Relaxed structures from a DFT study of a Ga dangling bond (backed by two As and one O) near the interface of Al2O3 on Ga-terminated GaAs(001)

They can include metastable forms and reference structures, such as a clean host or a free molecule. Learned potentials proposed many of the starting structures, and made any amorphous part.

A reaction's end (Al56As48ClGa56H2O95, net moment 1 μB), relaxed in r2SCAN under constraints:
258
Lattice="11.3358 0 0 0 11.3358 0 -0.0466 0.1965 31.2178" pbc="T T T"
Ga 8.599 8.734 0.103
Ga 8.146 2.711 0.231
O 1.673 3.86 0.167
H 0.812 3.42 0.279
Ga 5.836 5.53 0.312
Ga 2.58 8.742 0.257
Ga 5.254 0.403 0.494
Ga 0.345 11.041 0.704
Ga 2.978 2.77 1.073
As 9.791 4.277 1.397
As 1.237 7.088 1.483
As 7.08 7.276 1.514
As 4.09 10.012 1.734
As 9.84 9.977 1.796
As 6.954 1.422 1.859
As 4.359 4.464 1.931
As 1.425 1.319 2.142
Ga 8.482 5.732 2.93
Ga 5.604 8.568 3.038
Ga 11.136 2.932 3.081
Ga 2.699 5.849 3.093
Ga 11.304 8.462 3.095
Ga 8.431 0.04 3.24
Ga 5.704 2.951 3.311
Ga 2.887 11.274 3.437
As 1.333 4.315 4.475
As 9.854 7.085 4.495
As 4.185 7.191 4.524
As 9.835 1.495 4.596
As 7.139 4.407 4.57
As 1.33 9.868 4.629
As 6.999 9.927 4.559
As 4.264 1.501 4.68
Ga 11.283 5.709 5.946
Ga 5.613 5.76 5.935
Ga 8.447 8.509 5.947
Ga 5.663 0.047 6.045
Ga 2.742 2.923 5.976
Ga 8.457 2.925 6.01
Ga 2.788 8.525 6.03
Ga 11.267 11.372 5.973
As 1.346 1.464 7.382
As 7.057 1.498 7.423
As 4.201 4.334 7.358
As 9.88 4.319 7.406
As 1.351 7.116 7.403
As 7.019 7.135 7.396
As 9.858 9.948 7.369
As 4.195 9.976 7.411
Ga 2.773 0.057 8.815
Ga 5.59 2.904 8.802
Ga 11.271 2.88 8.805
Ga 2.794 5.728 8.797
Ga 8.441 5.718 8.814
Ga 5.617 8.566 8.816
Ga 11.274 8.554 8.813
Ga 8.476 11.386 8.791
As 4.193 1.472 10.217
As 9.866 1.454 10.232
As 1.369 4.304 10.174
As 7.015 4.306 10.234
As 4.182 7.167 10.227
As 9.841 7.151 10.222
As 1.36 9.973 10.245
As 7.05 9.993 10.197
Ga 8.406 2.838 11.641
Ga 2.748 2.887 11.59
Ga 11.3 5.734 11.568
Ga 5.61 5.766 11.633
Ga 8.433 8.579 11.634
Ga 5.639 11.392 11.612
Ga 2.777 8.567 11.695
Ga 11.292 11.404 11.671
As 9.892 4.288 12.933
As 4.144 4.324 12.959
As 6.991 1.433 13.112
As 1.376 1.511 13.067
As 1.327 7.103 13.061
As 6.979 7.233 13.061
As 4.257 10.009 13.059
As 9.874 9.955 13.064
Ga 8.485 5.74 14.243
Ga 2.888 0.145 14.439
Ga 5.485 2.926 14.401
Ga 11.269 2.96 14.445
Ga 2.773 5.676 14.45
Ga 11.307 8.569 14.501
Ga 8.429 11.293 14.504
Ga 5.54 8.582 14.614
As 6.986 4.424 15.57
As 9.863 1.472 15.804
As 9.826 7.03 15.816
As 1.58 9.955 15.775
As 3.994 7.157 15.908
As 4.115 1.635 15.988
As 1.346 4.299 15.953
As 7.08 9.938 16.095
Ga 8.218 2.882 16.88
Ga 0.22 0.181 16.963
Ga 5.619 5.788 17.047
Ga 5.809 0.39 17.216
Ga 0.154 5.973 17.307
Ga 8.204 8.006 17.338
Ga 2.37 2.714 17.594
Ga 2.644 8.567 17.668
O 6.983 1.778 17.88
O 6.663 7.136 17.943
O 0.898 7.674 17.89
H 5.038 4.711 18.044
O 1.281 1.231 18.178
O 8.696 3.701 18.439
O 11.156 10.404 18.419
O 4.314 8.4 18.63
O 4.779 11.225 18.681
Al 11.102 8.697 18.797
O 11.243 5.094 18.915
O 9.427 7.998 18.851
O 2.812 3.888 18.985
O 2.307 9.978 19.209
Al 7.535 2.438 19.489
Al 5.817 7.623 19.523
Al 1.111 11.288 19.543
Al 10.02 3.881 19.661
Al 4.009 9.754 19.772
Al 4.386 4.053 20.049
Al 5.205 0.789 20.094
O 6.386 3.784 20.074
Al 1.378 4.756 20.1
O 4.921 6.068 20.194
O 6.915 0.758 20.307
O 9.124 2.315 20.299
O 0.332 3.173 20.325
O 1.881 6.603 20.261
O 7.338 6.92 20.394
O 6.069 9.31 20.426
Al 8.88 7.69 20.569
O -0.019 8.603 20.575
O 4.347 2.236 20.668
O 9.043 4.922 20.847
Al 7.228 5.208 20.795
O 10.893 11.288 20.761
O 1.853 0.887 20.984
Al 3.467 6.697 21.016
O 3.824 8.45 21.15
O 8.735 9.371 21.098
O 3.093 4.666 21.249
Al 7.329 10.504 21.187
O 4.276 11.02 21.175
Al 9.732 1.132 21.339
Al 0.579 7.079 21.392
Al 0.892 2.213 21.643
O 0.316 5.296 21.64
Al 10.402 9.806 21.574
Al 3.383 1.195 21.803
O 9.889 7.141 22.036
O 8.562 0.248 22.212
Al 5.014 9.287 22.226
Al 9.995 5.269 22.378
O 6.75 5.223 22.512
O 10.763 1.857 22.601
O 2.163 2.755 22.785
O 6.464 10.336 22.826
O 3.542 6.555 22.893
Al 2.983 4.495 23.002
O 1.053 7.694 23
O 6.025 7.88 23.026
O 6.67 2.131 23.24
O 9.016 3.872 23.303
Al 5.383 6.194 23.317
O 10.742 9.693 23.311
O 3.98 0.874 23.446
Al 7.225 3.814 23.493
O 4.625 4.376 23.612
O 3.716 9.419 23.585
Al 7.65 0.358 23.737
Al 10.648 7.63 23.807
Al 2.652 7.928 23.767
Al 9.837 2.47 23.983
O 10.642 5.835 24.011
Al 7.126 8.872 24.071
O 1.48 0.696 24.235
Al 5.331 1.648 24.255
Al 3.07 10.908 24.436
O 2.041 4.453 24.533
Al 0.371 10.68 24.453
Al 1.538 2.58 24.57
O 8.232 10.202 24.555
O 8.766 7.819 24.659
O 8.756 1.405 24.816
O 11.164 3.101 24.926
O 1.753 9.711 25.013
O 6.798 4.238 25.138
O 5.261 6.297 25.076
O 6.41 0.516 25.184
Al 4.986 4.468 25.407
Al 10.871 4.813 25.383
O 2.332 7.204 25.449
O 4.682 2.663 25.518
Al 9.472 9.394 25.479
O 11.012 8.181 25.553
O 6.098 8.967 25.608
O 10.596 10.789 25.805
O 3.974 11.402 25.918
Al 2.252 5.48 25.976
Al 1.325 8.474 26.212
O 2.025 2.303 26.32
O 9.383 5.153 26.302
Al 5.837 7.348 26.331
Al 7.784 1.176 26.396
Al 5.636 10.541 26.351
Al 8.958 7.101 26.473
Al 3.694 1.732 26.58
Al 7.597 4.582 26.686
O 3.734 4.879 26.682
O 0.641 5.259 26.71
O 7.328 6.517 26.793
O 7.928 2.81 27.004
O 8.859 8.92 27.07
Al 10.525 11.118 27.53
O 4.598 7.234 27.587
O 6.666 11.503 27.579
Al 0.841 2.309 27.699
O 9.074 0.727 27.774
O 6.063 4.534 27.803
O 2.053 9.008 27.759
O 4.794 9.84 27.818
O 10.662 3.195 27.864
O 0.703 0.566 27.976
O 9.957 6.928 27.964
Al 10.392 5.172 28.061
O 4.329 1.659 28.201
Al 4.552 5.549 28.288
Al 9.015 2.639 28.408
Al 3.72 8.541 28.375
O 10.978 9.739 28.513
Al 9.629 8.572 28.717
O 8.662 4.516 28.75
Al 4.763 11.293 28.764
Al 1.383 10.363 28.918
O 1.897 2.888 28.995
Al 7.61 11.493 29.194
Al 6.988 4.856 29.29
O 3.168 5.345 29.296
O 2.969 11.296 29.285
Al 3.107 1.726 29.497
O 0.129 5.327 29.539
Al 1.729 4.575 29.669
O 5.768 6.087 29.717
O 8.378 9.909 29.686
O 8.052 1.891 29.776
O 3.506 8.482 30.057
O 5.936 11.399 30.071
O 9.709 7.784 30.394
Cl 10.792 1.82 30.556
O 1.167 10.123 30.729
O 6.896 4.229 30.928
O 3.904 1.931 31.038
Ga 10.745 6.307 31.072

A reaction's end (Al56As48ClGa56H2O95, net moment 1 μB), relaxed in r2SCAN:
258
Lattice="11.3358 0 0 0 11.3358 0 -0.0466 0.1965 31.2178" pbc="T T T"
Ga 8.029 2.7 0.148
Ga 8.627 8.729 0.124
O 1.696 3.997 0.246
Ga 2.572 8.769 0.245
Ga 5.751 5.492 0.277
Ga 5.233 0.436 0.491
Ga 0.301 11.109 0.639
Ga 2.853 2.87 1.002
As 9.512 4.511 1.093
As 1.253 7.083 1.466
As 7.042 7.26 1.457
As 4.124 9.992 1.726
As 9.875 9.964 1.803
As 6.981 1.411 1.859
As 4.374 4.413 1.952
As 1.529 1.233 2.116
H 10.627 3.618 2.051
Ga 8.423 5.774 2.906
Ga 5.625 8.557 3.011
Ga 2.706 5.786 3.062
Ga 11.321 8.445 3.091
Ga 8.458 11.338 3.23
Ga 0.061 2.717 3.286
Ga 5.726 2.928 3.319
Ga 2.941 11.225 3.435
As 9.878 7.045 4.476
As 4.187 7.169 4.483
As 9.852 1.427 4.636
As 1.421 4.295 4.565
As 7.172 4.382 4.562
As 1.359 9.839 4.627
As 7.02 9.898 4.557
As 4.299 1.466 4.687
Ga 5.627 5.741 5.909
Ga 8.477 8.476 5.934
Ga 2.822 2.892 6.022
Ga 8.495 2.909 6.016
Ga 11.301 5.681 5.959
Ga 2.816 8.497 6.021
Ga 11.296 11.319 5.996
Ga 5.694 11.355 6.047
As 1.377 1.438 7.385
As 7.089 1.476 7.422
As 4.258 4.319 7.383
As 9.905 4.296 7.419
As 1.377 7.094 7.403
As 7.034 7.115 7.378
As 9.878 9.905 7.381
As 4.219 9.95 7.409
Ga 5.64 2.886 8.817
Ga 11.299 2.852 8.811
Ga 2.821 5.707 8.801
Ga 8.451 5.698 8.807
Ga 5.637 8.542 8.813
Ga 11.307 8.53 8.82
Ga 2.797 11.365 8.817
Ga 8.504 11.363 8.793
As 9.889 1.431 10.236
As 4.218 1.454 10.208
As 1.392 4.284 10.172
As 4.203 7.149 10.23
As 9.858 7.13 10.211
As 7.069 9.973 10.191
As 7.046 4.29 10.25
As 1.383 9.954 10.252
Ga 8.434 2.818 11.649
Ga 2.772 2.867 11.588
Ga -0.018 5.715 11.564
Ga 5.629 5.749 11.638
Ga 8.454 8.562 11.629
Ga 5.659 11.374 11.609
Ga 2.798 8.548 11.7
Ga 11.314 11.385 11.677
As 9.915 4.274 12.936
As 4.16 4.307 12.958
As 7.008 1.417 13.11
As 1.396 1.497 13.068
As 1.341 7.087 13.059
As 6.998 7.221 13.059
As 9.889 9.939 13.064
As 4.274 9.997 13.058
Ga 8.501 5.726 14.241
Ga 2.906 0.132 14.442
Ga 5.5 2.912 14.401
Ga 11.291 2.949 14.448
Ga 2.789 5.663 14.449
Ga -0.017 8.553 14.503
Ga 8.443 11.278 14.506
Ga 5.555 8.57 14.614
As 6.997 4.415 15.566
As 9.876 1.464 15.799
As 9.833 7.019 15.817
As 1.589 9.946 15.774
As 4.001 7.153 15.901
As 4.125 1.627 15.988
As 1.359 4.294 15.956
As 7.088 9.93 16.095
Ga 8.229 2.875 16.877
Ga 0.229 0.173 16.962
Ga 5.622 5.781 17.039
Ga 5.817 0.384 17.219
Ga 0.161 5.967 17.309
Ga 8.205 7.996 17.337
Ga 2.375 2.709 17.599
Ga 2.64 8.572 17.675
O 6.995 1.77 17.872
O 6.661 7.131 17.938
O 0.898 7.671 17.89
H 5.039 4.704 18.028
O 1.286 1.226 18.178
O 8.699 3.698 18.435
O 11.159 10.398 18.415
O 4.311 8.399 18.621
O 4.776 11.231 18.679
O 9.424 7.989 18.849
Al 11.099 8.692 18.799
O 11.243 5.088 18.913
O 2.813 3.886 18.986
O 2.31 9.977 19.208
Al 7.531 2.436 19.486
Al 5.807 7.619 19.518
Al 1.109 11.284 19.548
Al 10.016 3.88 19.662
Al 4.017 9.754 19.771
Al 5.195 0.794 20.096
O 6.379 3.781 20.064
Al 4.376 4.053 20.058
Al 1.372 4.755 20.109
O 4.905 6.06 20.187
O 6.907 0.761 20.3
O 9.118 2.316 20.299
O 0.328 3.171 20.329
O 1.871 6.604 20.265
O 7.324 6.918 20.389
O 6.06 9.312 20.408
Al 8.867 7.686 20.567
O -0.024 8.603 20.575
O 4.338 2.237 20.674
O 9.032 4.925 20.839
Al 7.217 5.205 20.788
O 10.884 11.286 20.756
O 1.844 0.884 20.989
Al 3.456 6.697 21.02
O 3.825 8.448 21.143
O 8.725 9.37 21.087
Al 7.318 10.502 21.179
O 4.269 11.021 21.173
Al 9.723 1.129 21.337
O 3.075 4.664 21.254
Al 0.567 7.079 21.396
O 0.3 5.297 21.639
Al 10.39 9.805 21.571
Al 0.884 2.211 21.65
Al 3.375 1.193 21.808
O 9.875 7.144 22.032
O 8.55 0.244 22.204
Al 5 9.285 22.234
Al 9.979 5.271 22.375
O 6.73 5.218 22.501
O 10.752 1.852 22.601
O 2.149 2.753 22.794
O 6.452 10.334 22.817
O 3.527 6.56 22.894
Al 2.961 4.495 23.012
O 1.036 7.692 23.005
O 6.014 7.88 23.023
O 6.651 2.128 23.233
O 9.002 3.868 23.29
Al 5.368 6.191 23.318
O 10.731 9.695 23.307
O 3.968 0.869 23.448
Al 7.21 3.81 23.483
O 4.604 4.378 23.616
O 3.7 9.419 23.585
Al 7.631 0.355 23.728
Al 10.629 7.632 23.811
Al 2.632 7.928 23.777
Al 9.82 2.467 23.978
O 10.616 5.837 24.007
Al 7.114 8.87 24.074
O 1.467 0.701 24.247
Al 5.316 1.649 24.258
Al 3.055 10.91 24.442
O 1.999 4.461 24.53
O 8.219 10.203 24.55
Al 0.358 10.683 24.45
Al 1.516 2.586 24.585
O 8.75 7.822 24.662
O 8.739 1.4 24.803
O 11.135 3.098 24.935
O 1.738 9.709 25.01
O 6.79 4.248 25.121
O 5.254 6.3 25.072
O 6.392 0.512 25.177
Al 4.979 4.47 25.414
Al 10.842 4.816 25.38
O 4.672 2.662 25.523
O 2.305 7.204 25.454
Al 9.456 9.4 25.483
O 10.993 8.183 25.558
O 6.081 8.973 25.606
O 10.583 10.793 25.799
O 3.956 11.408 25.924
Al 2.212 5.48 25.985
Al 1.307 8.479 26.218
O 2.008 2.324 26.337
O 9.363 5.16 26.306
Al 5.82 7.353 26.327
Al 7.769 1.165 26.381
Al 5.617 10.545 26.355
Al 8.937 7.111 26.483
Al 3.677 1.741 26.59
O 3.703 4.878 26.647
Al 7.579 4.592 26.675
O 0.599 5.261 26.711
O 7.309 6.526 26.795
O 7.896 2.808 26.974
O 8.846 8.928 27.074
Al 10.524 11.138 27.52
O 4.569 7.246 27.563
O 6.67 11.489 27.568
Al 0.837 2.334 27.737
O 6.003 4.545 27.744
O 9.065 0.734 27.754
O 2.037 9.019 27.762
O 4.776 9.848 27.824
O 10.64 3.202 27.921
O 0.699 0.581 27.97
O 9.918 6.934 27.984
Al 10.386 5.185 28.069
O 4.311 1.658 28.211
Al 4.476 5.557 28.247
Al 8.975 2.65 28.374
Al 3.702 8.541 28.374
O 10.967 9.755 28.502
O 8.588 4.516 28.725
Al 9.627 8.588 28.725
Al 4.729 11.291 28.783
Al 1.369 10.375 28.922
O 1.873 2.889 29.047
Al 6.902 4.845 29.244
O 3.055 5.4 29.19
Al 7.598 11.468 29.18
O 2.95 11.305 29.306
Al 3.096 1.741 29.523
O 0.108 5.372 29.546
O 8.049 1.875 29.744
O 5.7 6.085 29.69
O 8.372 9.882 29.694
Al 1.707 4.578 29.803
O 3.516 8.502 30.06
O 5.929 11.405 30.07
O 9.793 7.825 30.421
Cl 10.763 1.604 30.605
O 1.151 10.115 30.73
O 6.705 4.129 30.838
Ga 10.805 6.334 31.044
O 3.901 1.938 31.058

A reaction's end (Al56As48ClGa56H2O95, net moment 1 μB), relaxed in r2SCAN:
258
Lattice="11.3358 0 0 0 11.3358 0 -0.0466 0.1965 31.2178" pbc="T T T"
O 1.823 4.127 0.111
Ga 8.616 8.752 0.143
Ga 8.097 2.717 0.265
Ga 5.743 5.451 0.41
Ga 5.116 0.521 0.464
Ga 2.518 8.737 0.501
Ga 0.242 11.139 0.765
Ga 2.811 2.91 0.947
As 9.791 4.255 1.392
As 7.062 7.242 1.489
As 1.226 7.016 1.601
As 4.119 10.043 1.765
As 6.886 1.404 1.863
As 9.792 9.993 1.865
As 4.325 4.371 2.028
As 1.423 1.374 2.139
Ga 8.458 5.694 2.927
Ga 5.61 8.539 3.049
Ga 11.134 2.924 3.083
Ga 11.275 8.466 3.142
Ga 2.699 5.775 3.174
Ga 8.368 0.03 3.279
Ga 5.692 2.912 3.377
Ga 2.844 11.306 3.435
As 1.295 4.287 4.535
As 9.82 7.062 4.51
As 4.167 7.186 4.546
As 9.802 1.501 4.6
As 7.128 4.395 4.6
As 1.312 9.881 4.644
As 6.963 9.906 4.6
As 4.241 1.472 4.724
Ga 11.234 0.039 5.981
Ga 2.719 2.9 6.012
Ga 8.448 2.92 6.038
Ga 5.596 5.75 5.954
Ga 11.255 5.703 5.976
Ga 2.768 8.527 6.043
Ga 8.428 8.49 5.969
Ga 5.633 11.359 6.085
As 1.322 1.444 7.41
As 7.043 1.484 7.442
As 4.187 4.32 7.378
As 9.865 4.308 7.439
As 1.335 7.113 7.418
As 7.002 7.119 7.42
As 9.843 9.936 7.382
As 4.172 9.956 7.448
Ga 5.579 2.89 8.819
Ga 11.259 2.869 8.83
Ga 2.782 5.722 8.808
Ga 8.425 5.706 8.838
Ga 5.604 8.549 8.84
Ga 11.262 8.547 8.829
Ga 2.752 11.378 8.841
Ga 8.465 11.374 8.805
As 4.183 1.458 10.235
As 1.363 4.295 10.189
As 9.832 7.14 10.239
As 4.172 7.15 10.247
As 7.043 9.979 10.212
As 9.855 1.439 10.25
As 7.003 4.29 10.255
As 1.348 9.957 10.27
Ga 2.744 2.878 11.602
Ga 11.295 5.723 11.581
Ga 5.604 5.753 11.649
Ga 8.427 8.568 11.647
Ga 5.633 11.377 11.625
Ga 8.399 2.825 11.655
Ga 2.773 8.553 11.711
Ga 11.286 11.393 11.686
As 9.888 4.275 12.944
As 4.143 4.31 12.975
As 6.989 1.418 13.124
As 1.375 1.499 13.079
As 1.328 7.088 13.075
As 6.975 7.22 13.076
As 9.872 9.942 13.075
As 4.257 9.992 13.076
Ga 8.485 5.729 14.252
Ga 2.89 0.134 14.447
Ga 5.488 2.912 14.41
Ga 11.268 2.946 14.45
Ga 2.773 5.661 14.462
Ga 11.312 8.56 14.505
Ga 8.429 11.278 14.512
Ga 5.542 8.568 14.632
As 6.993 4.407 15.581
As 9.868 1.455 15.809
As 9.837 7.02 15.817
As 1.591 9.937 15.78
As 4.004 7.131 15.929
As 4.125 1.619 15.997
As 1.349 4.281 15.955
As 7.089 9.924 16.106
Ga 8.232 2.869 16.886
Ga 0.228 0.165 16.96
Ga 5.637 5.766 17.066
Ga 5.827 0.38 17.223
Ga 0.169 5.967 17.299
Ga 8.225 7.994 17.341
Ga 2.385 2.7 17.587
Ga 2.673 8.55 17.673
O 6.998 1.771 17.894
O 6.691 7.115 17.947
O 0.919 7.661 17.89
H 5.061 4.672 18.065
O 1.299 1.214 18.168
O 8.723 3.69 18.441
O 11.177 10.392 18.427
O 4.357 8.401 18.632
O 4.807 11.211 18.691
Al 11.121 8.683 18.791
O 11.263 5.099 18.913
O 9.447 7.991 18.855
O 2.827 3.88 18.977
O 2.334 9.953 19.204
Al 7.567 2.432 19.499
Al 5.858 7.624 19.523
Al 1.147 11.271 19.527
Al 10.046 3.881 19.658
Al 4.035 9.749 19.776
Al 4.437 4.043 20.011
Al 5.241 0.776 20.099
O 6.427 3.783 20.081
Al 1.409 4.752 20.074
O 4.979 6.073 20.175
O 6.952 0.753 20.319
O 9.16 2.311 20.304
O 0.364 3.17 20.302
O 1.932 6.592 20.251
O 7.377 6.922 20.4
O 6.111 9.307 20.445
O 4.388 2.231 20.647
Al 8.917 7.689 20.581
O -0.003 8.578 20.573
Al 7.262 5.211 20.8
O 10.936 11.285 20.772
O 1.902 0.868 20.946
O 9.076 4.914 20.855
Al 3.524 6.682 21.002
O 8.774 9.373 21.103
O 3.172 4.67 21.224
O 3.864 8.44 21.151
Al 7.372 10.507 21.201
O 4.307 11.015 21.182
Al 9.775 1.133 21.344
Al 0.631 7.067 21.378
Al 0.939 2.191 21.592
O 0.344 5.295 21.623
Al 10.439 9.799 21.572
Al 3.416 1.213 21.803
O 9.903 7.13 22.068
O 8.61 0.257 22.227
Al 5.071 9.283 22.217
Al 10.036 5.26 22.382
O 6.805 5.233 22.523
O 10.825 1.87 22.597
O 2.247 2.713 22.707
O 6.509 10.346 22.835
O 3.612 6.541 22.883
Al 3.088 4.488 22.964
O 1.09 7.684 22.982
O 6.08 7.893 23.049
O 6.732 2.15 23.259
O 9.079 3.87 23.324
Al 5.449 6.206 23.338
O 10.774 9.676 23.309
O 4.042 0.888 23.445
Al 7.282 3.833 23.521
O 4.701 4.362 23.641
O 3.78 9.406 23.573
Al 7.685 0.368 23.748
Al 2.697 7.918 23.732
Al 10.669 7.61 23.797
Al 9.878 2.446 23.983
O 10.685 5.816 24.038
Al 7.156 8.902 24.106
O 1.542 0.676 24.181
Al 5.391 1.654 24.265
O 2.06 4.444 24.401
Al 0.439 10.668 24.409
Al 3.135 10.898 24.409
Al 1.589 2.573 24.471
O 8.286 10.22 24.558
O 8.777 7.842 24.702
O 8.793 1.409 24.831
O 1.806 9.669 24.947
O 11.188 3.053 24.979
O 5.313 6.312 25.093
O 6.444 0.507 25.186
O 6.894 4.304 25.16
Al 5.085 4.463 25.442
Al 10.835 4.784 25.414
O 2.323 7.136 25.394
O 11.029 8.148 25.541
Al 9.535 9.428 25.471
O 4.817 2.653 25.572
O 6.124 9.005 25.655
O 10.71 10.784 25.791
Al 2.299 5.408 25.874
O 3.995 11.401 25.91
Al 1.346 8.432 26.13
O 2.125 2.4 26.177
Al 5.887 7.37 26.338
Al 7.802 1.172 26.402
O 9.419 5.23 26.372
Al 5.633 10.568 26.419
Al 3.714 1.745 26.546
Al 8.989 7.175 26.51
O 3.757 4.858 26.612
O 0.792 4.857 26.671
Al 7.611 4.634 26.766
O 7.366 6.577 26.85
O 7.874 2.825 27.021
O 8.973 9.024 27.096
Al 0.827 2.984 27.365
Al 10.613 11.233 27.482
O 4.66 7.267 27.59
O 6.727 11.48 27.568
O 9.125 0.786 27.727
O 2.007 8.884 27.674
O 0.516 1.146 27.751
O 5.969 4.59 27.755
O 4.688 9.865 27.884
O 10.517 3.398 28.002
O 9.95 7.012 28.021
O 4.175 1.613 28.216
Al 4.409 5.582 28.219
Al 10.138 5.234 28.268
Al 3.641 8.466 28.322
Al 8.963 2.596 28.399
O 11.105 9.933 28.595
H 0.359 1.266 28.719
O 8.445 4.614 28.736
O 1.853 3.142 28.844
Al 9.693 8.701 28.765
O 2.846 5.768 28.946
Al 4.465 11.274 28.868
Al 7.491 11.474 29.23
Al 6.778 4.825 29.313
Al 1.539 9.88 29.257
O 2.653 11.358 29.265
Al 2.855 1.819 29.42
O 0.001 5.439 29.604
Al 1.669 4.776 29.694
O 8.358 9.936 29.712
O 8.051 1.863 29.802
O 5.476 5.945 29.794
O 2.978 8.787 29.918
O 5.784 11.412 30.048
O 9.819 7.902 30.442
Cl 10.924 1.583 30.488
O 3.74 1.954 30.945
O 6.808 4.19 30.945
O 1.067 10.029 31.01
Ga 10.744 6.341 31.172
